Relaxed point defects in Sm5PbPt2 (I4/mcm)

Each is one defect in a periodic cell, named by the atoms that it adds and removes. Nearby atoms may have rearranged, and its site needn't be the most stable one. Unless it was free, the lattice is the bulk crystal's, which may come from another functional.

One interstitial H atom (HPb2Pt4Sm10, net moment 0.7 μB), relaxed in r2SCAN with the lattice free:
17
Lattice="-7.9584 0 0 0 -7.9584 -0.0001 11.9376 11.9376 6.9625" pbc="T T T"
Pt -6.864 -5.167 0.016
Sm -3.982 -4.07 0.006
Pt -1.1 -2.973 0.016
Sm -0.003 -0.091 0.006
Sm 1.249 -2.818 1.924
Sm -2.73 -1.343 1.883
Sm 2.724 1.162 1.883
Sm -1.255 2.637 1.924
Pb -0.003 -0.091 3.487
H -0.003 3.888 3.487
Pb 3.976 3.888 3.487
Sm 5.229 1.162 5.091
Sm 1.249 2.637 5.051
Sm 6.704 5.14 5.051
Sm 2.724 6.615 5.091
Pt 9.053 4.986 6.958
Pt 6.858 10.749 6.958
